Relaxed structures from a DFT study of Cl on O's site in amorphous In-Ga-Zn oxide (In:Ga:Zn = 4:1:1)

They can include metastable forms and reference structures, such as a clean host or a free molecule. Learned potentials proposed many of the starting structures, and made any amorphous part.

A periodic cell (ClGa12In48O101Zn12, charge +1), relaxed in r2SCAN:
174
Lattice="13.239 0 0 0 13.239 0 0 0 13.239" pbc="T T T"
O 6.908 5.452 0.211
O 8.814 7.488 0.424
O 11.048 5.107 0.473
O 10.471 10.935 0.455
O 5.785 8.062 0.616
O 3.432 10.022 0.696
O 1.671 1.987 0.752
In 0.707 3.919 0.832
O 3.908 13.227 0.754
O 11.756 8.36 0.945
O 6.873 11.536 0.884
In 3.668 7.911 1.009
Zn 8.618 1.981 1.056
In 5.207 4.491 1.072
O 0.429 6.041 1.108
Ga 11.869 6.575 1.077
O 8.919 0.03 1.178
In 4.795 11.42 1.19
In 13.026 0.932 1.465
In 0.162 9.554 1.53
O 6.886 2.655 1.774
O 3.582 5.835 1.797
In 7.315 7.012 1.842
O 4.313 2.809 2.111
O 8.904 5.267 2.127
In 2.869 1.004 2.24
O 12.544 2.854 2.229
O 1.586 8.31 2.292
Ga 7.748 12.321 2.312
In 10.677 11.654 2.36
O 1.197 12.977 2.447
In 10.767 4.202 2.463
O 11.616 0.138 2.804
O 9.434 2.566 2.856
O 6.131 5.462 2.869
Ga 5.784 1.75 2.963
O 11.661 6.111 2.97
O 12.416 10.666 2.979
O 4.156 8.245 3.055
Zn 3.028 3.75 3.204
O 1.228 4.457 3.167
In 0.866 6.49 3.214
O 4.937 11.033 3.204
O 8.9 11.176 3.168
In 7.718 4.049 3.318
O 7.351 8.486 3.356
O 6.892 0.073 3.619
O 4.434 0.577 3.645
In 4.371 6.252 3.844
In 10.798 1.556 4.137
O 2.216 2.074 4.078
In 2.493 8.964 4.16
In 5.566 9.211 4.25
In 0.237 12.454 4.204
In 0.201 3.029 4.335
Ga 11.234 7.149 4.423
O 6.618 2.521 4.532
O 12.995 7.761 4.491
Ga 5.525 12.182 4.5
O 11.281 3.663 4.596
O 10.438 8.826 4.613
In 8.495 9.7 4.596
O 3.944 4.392 4.76
O 2.364 6.874 4.799
O 1.236 10.465 4.784
O 12.729 1.16 5.005
O 8.255 5.133 5.035
In 12.454 9.719 4.976
Ga 3.279 0.832 5.148
O 6.679 10.797 5.231
O 9.663 0.277 5.273
O 5.393 7.307 5.365
In 7.847 1.144 5.62
Zn 5.367 3.448 5.645
O 3.845 9.695 5.602
O 1.801 13.033 5.614
O 12.18 11.646 5.741
O 4.371 12.601 5.933
O 10.755 6.578 6.124
Zn 2.779 3.557 6.232
In 9.912 4.599 6.167
Zn 2.65 11.193 6.17
In 6.985 6.237 6.298
O 4.065 2.041 6.373
O 0.889 3.054 6.468
O 9.15 10.55 6.495
Ga 2.135 6.505 6.633
O 7.951 8.101 6.552
In 10.445 12.188 6.731
O 8.802 2.71 6.768
In 0.586 0.902 6.938
O 0.413 5.847 6.913
Zn 4.535 8.379 6.979
In 9.917 8.571 7.013
O 12.074 8.943 7.008
O 6.05 4.388 7.114
O 6.962 13.145 7.05
Zn 7.207 11.036 7.161
O 3.019 5.07 7.319
Zn 12.301 7.035 7.381
O 11.399 3.901 7.541
In 5.001 0.597 7.621
O 2.682 7.94 7.627
Ga 13.218 4.206 7.653
O 11.984 0.711 7.851
O 8.679 5.349 7.947
O 1.608 11.237 7.851
O 5.7 6.911 8.005
O 5.792 9.688 7.975
In 10.402 2.166 8.087
O 9.523 0.164 8.311
In 13.088 10.264 8.272
O 2.147 0.914 8.384
In 7.495 3.604 8.463
In 4.604 5.217 8.614
O 11.104 11.068 8.611
In 7.112 8.201 8.731
O 6.241 1.798 8.911
O 9.169 8.416 9.067
O 11.541 6.952 9.17
O 7.664 11.226 9.202
O 4.661 12.494 9.158
In 7.677 0.213 9.286
O 0.503 3.89 9.363
In 2.579 12.306 9.384
Zn 1.928 2.506 9.518
O 8.933 2.507 9.63
In 9.742 6.007 9.612
In 11.153 13.014 9.606
In 2.514 8.077 9.723
O 0.486 8.801 9.704
In 5.315 10.59 9.758
O 3.506 3.575 9.901
O 6.158 4.455 9.95
In 9.484 10.302 10.008
O 3.453 6.3 10.114
O 3.28 9.952 10.124
Cl 0.117 12.048 10.308
Zn 5.237 2.725 10.456
Ga 12.272 8.001 10.523
O 11.326 1.629 10.619
O 10.789 4.452 10.595
O 6.311 8.03 10.741
O 1.305 1.54 11.096
Ga 9.961 2.892 11.148
In 12.796 4.684 11.07
Ga 3.153 4.849 11.239
O 8.461 5.933 11.197
O 10.239 12.014 11.19
O 11.164 9.32 11.259
O 7.477 0.071 11.363
In 6.341 5.968 11.474
O 2.728 12.243 11.463
O 4.667 1.373 11.628
Ga 12.841 1.589 11.724
O 12.739 6.707 11.725
Zn 5.587 12.978 11.674
O 5.514 10.988 11.792
O 8.468 10.045 11.983
In 2.485 10.277 12.131
O 1.569 4.846 12.16
O 4.629 4.843 12.307
O 2.509 8.068 12.323
In 11.987 11.382 12.321
In 2.81 0.883 12.377
In 6.597 9.262 12.438
O 12.631 3.194 12.565
In 8.578 12.113 12.649
Zn 1.217 6.77 12.674
O 9.173 3.066 12.776
O 12.461 0.171 12.884
O 0.483 10.448 12.968
In 9.016 5.251 13.136
In 10.03 8.95 13.065

A periodic cell (ClGa12In48O101Zn12, charge +1), relaxed in HSE06:
174
Lattice="13.239 0 0 0 13.239 0 0 0 13.239" pbc="T T T"
O 6.922 5.464 0.221
O 11.051 5.087 0.499
O 8.893 7.453 0.471
O 10.487 10.92 0.455
O 5.822 8.112 0.624
O 3.494 10.044 0.66
O 1.664 1.989 0.752
In 0.691 3.912 0.83
O 3.858 13.226 0.762
O 11.766 8.339 0.919
O 6.82 11.659 0.859
In 3.703 7.94 1.023
Zn 8.629 1.987 1.058
In 5.204 4.538 1.08
O 0.405 6.025 1.131
Ga 11.842 6.562 1.119
O 8.938 0.03 1.158
In 4.775 11.458 1.243
In 13.037 0.927 1.486
In 0.148 9.527 1.524
O 6.898 2.652 1.793
O 3.614 5.869 1.812
In 7.333 7.038 1.829
O 4.319 2.852 2.106
O 8.91 5.244 2.14
In 2.864 1.047 2.237
O 12.553 2.85 2.231
O 1.569 8.327 2.333
Ga 7.748 12.36 2.293
In 10.689 11.644 2.354
In 10.765 4.192 2.482
O 1.206 13.01 2.486
O 11.608 0.13 2.79
O 9.446 2.559 2.861
O 6.151 5.495 2.862
Ga 5.774 1.778 2.968
O 11.629 6.109 2.988
O 12.418 10.654 2.964
O 4.149 8.265 3.072
O 8.896 11.188 3.124
Zn 3.033 3.773 3.221
O 1.225 4.473 3.184
In 0.865 6.5 3.22
O 4.968 11.037 3.221
In 7.709 4.06 3.318
O 7.357 8.493 3.363
O 6.903 0.072 3.636
O 4.433 0.6 3.614
In 4.389 6.268 3.842
In 10.809 1.546 4.122
O 2.228 2.093 4.091
In 2.487 8.957 4.188
In 0.255 12.443 4.217
In 0.198 3.038 4.319
In 5.573 9.21 4.253
Ga 11.216 7.156 4.43
O 6.619 2.529 4.534
O 12.978 7.754 4.496
Ga 5.564 12.177 4.512
O 11.28 3.648 4.593
O 10.429 8.831 4.592
In 8.509 9.727 4.559
O 3.967 4.415 4.763
O 2.361 6.871 4.8
O 1.225 10.454 4.804
O 12.741 1.165 4.976
In 12.44 9.716 4.962
Ga 3.288 0.827 5.135
O 8.232 5.117 5.056
O 6.692 10.774 5.237
O 9.681 0.302 5.286
O 5.404 7.31 5.364
In 7.861 1.157 5.596
O 3.845 9.701 5.603
O 1.803 13.046 5.631
Zn 5.37 3.453 5.66
O 12.153 11.647 5.698
O 4.385 12.611 5.898
O 10.731 6.581 6.121
Zn 2.781 3.546 6.221
In 9.898 4.601 6.167
Zn 2.635 11.192 6.187
In 6.978 6.235 6.314
O 4.072 2.027 6.374
O 0.87 3.086 6.442
O 9.163 10.546 6.461
Ga 2.138 6.483 6.626
O 7.942 8.073 6.602
In 10.443 12.186 6.722
O 8.793 2.709 6.764
In 0.555 0.949 6.902
O 0.413 5.869 6.955
Zn 4.549 8.379 6.973
In 9.891 8.581 7.026
O 12.044 8.958 6.996
O 6.978 13.152 7.004
O 6.051 4.388 7.135
Zn 7.236 11.027 7.169
O 3.028 5.055 7.319
Zn 12.274 7.047 7.373
O 11.39 3.896 7.523
In 5.047 0.58 7.577
Ga 13.204 4.216 7.645
O 2.691 7.925 7.596
O 11.979 0.733 7.846
O 1.594 11.226 7.88
O 8.686 5.316 7.968
O 5.694 6.906 8.016
O 5.799 9.687 8.012
In 10.391 2.164 8.059
O 9.538 0.171 8.303
In 13.07 10.261 8.262
O 2.048 0.973 8.376
In 7.49 3.588 8.466
In 4.597 5.22 8.629
O 11.111 11.089 8.594
In 7.1 8.195 8.754
O 6.258 1.759 8.91
O 4.545 12.475 9.039
O 9.142 8.479 9.064
O 11.479 6.97 9.154
O 7.708 11.272 9.171
In 7.709 0.208 9.286
O 0.486 3.903 9.354
In 2.491 12.416 9.365
Zn 1.905 2.539 9.544
O 8.955 2.512 9.617
In 9.755 5.936 9.62
In 11.157 13.019 9.597
In 2.47 8.051 9.659
O 0.455 8.771 9.656
In 5.189 10.622 9.714
O 3.505 3.576 9.933
O 6.152 4.433 9.947
In 9.479 10.32 10.012
O 3.393 6.292 10.101
O 3.27 9.848 10.179
Cl 0.089 12.018 10.318
Zn 5.221 2.689 10.444
Ga 12.247 7.985 10.504
O 10.825 4.416 10.584
O 11.328 1.591 10.657
O 6.354 7.953 10.758
O 1.312 1.507 11.105
Ga 9.976 2.874 11.146
In 12.817 4.67 11.073
O 8.5 5.883 11.214
O 10.261 11.997 11.187
Ga 3.163 4.863 11.261
O 11.154 9.299 11.259
O 7.538 0.081 11.363
O 2.703 12.208 11.421
In 6.387 5.922 11.475
O 4.671 1.322 11.621
Ga 12.85 1.567 11.743
O 12.774 6.687 11.667
O 5.552 10.994 11.704
Zn 5.674 12.981 11.741
O 8.458 10.046 12.008
In 2.479 10.249 12.136
O 1.582 4.832 12.183
O 4.646 4.872 12.313
In 11.997 11.384 12.338
In 2.814 0.834 12.366
O 2.5 8.059 12.448
In 6.56 9.268 12.377
O 12.65 3.185 12.553
In 8.608 12.11 12.648
Zn 1.203 6.752 12.696
O 9.179 3.063 12.765
O 12.488 0.157 12.911
O 0.484 10.443 12.982
In 10.031 8.943 13.054
In 9.028 5.232 13.163
